Relaxed crystal structures

KNi3TlS2 (R-3m), relaxed in r2SCAN:
{"group": "R-3m", "cell": {"a": 5.251, "c": 18.727}, "sites": [["Ni", "9d", 0.5, 0, 0.5], ["K", "3a", 0, 0, 0], ["Tl", "3b", 0, 0, 0.5], ["S", "6c", 0, 0, 0.2494]]}

KNi3HgS2 (R-3m), relaxed in r2SCAN:
{"group": "R-3m", "cell": {"a": 5.176, "c": 18.858}, "sites": [["Ni", "9d", 0.5, 0, 0.5], ["K", "3a", 0, 0, 0], ["Hg", "3b", 0, 0, 0.5], ["S", "6c", 0, 0, 0.2492]]}

CsNi3HgS2 (R-3m), relaxed in r2SCAN:
{"group": "R-3m", "cell": {"a": 5.206, "c": 21.362}, "sites": [["Ni", "9d", 0.5, 0, 0.5], ["Cs", "3a", 0, 0, 0], ["Hg", "3b", 0, 0, 0.5], ["S", "6c", 0, 0, 0.2389]]}

RbNi3HgS2 (R-3m), relaxed in r2SCAN:
{"group": "R-3m", "cell": {"a": 5.189, "c": 19.989}, "sites": [["Ni", "9d", 0.5, 0, 0.5], ["Rb", "3a", 0, 0, 0], ["Hg", "3b", 0, 0, 0.5], ["S", "6c", 0, 0, 0.2443]]}

CsNi3HgSe2 (R-3m), relaxed in r2SCAN:
{"group": "R-3m", "cell": {"a": 5.214, "c": 22.723}, "sites": [["Ni", "9d", 0.5, 0, 0.5], ["Cs", "3a", 0, 0, 0], ["Hg", "3b", 0, 0, 0.5], ["Se", "6c", 0, 0, 0.2427]]}

RbNi3HgS2 (R-3m), relaxed in PBEsol:
{"group": "R-3m", "cell": {"a": 5.157, "c": 19.717}, "sites": [["Ni", "9d", 0.5, 0, 0.5], ["Rb", "3a", 0, 0, 0], ["Hg", "3b", 0, 0, 0.5], ["S", "6c", 0, 0, 0.2449]]}

CsNi3AuS2 (R-3m), relaxed in r2SCAN:
{"group": "R-3m", "cell": {"a": 5.138, "c": 21.523}, "sites": [["Ni", "9d", 0.5, 0, 0.5], ["Cs", "3a", 0, 0, 0], ["Au", "3b", 0, 0, 0.5], ["S", "6c", 0, 0, 0.2396]]}
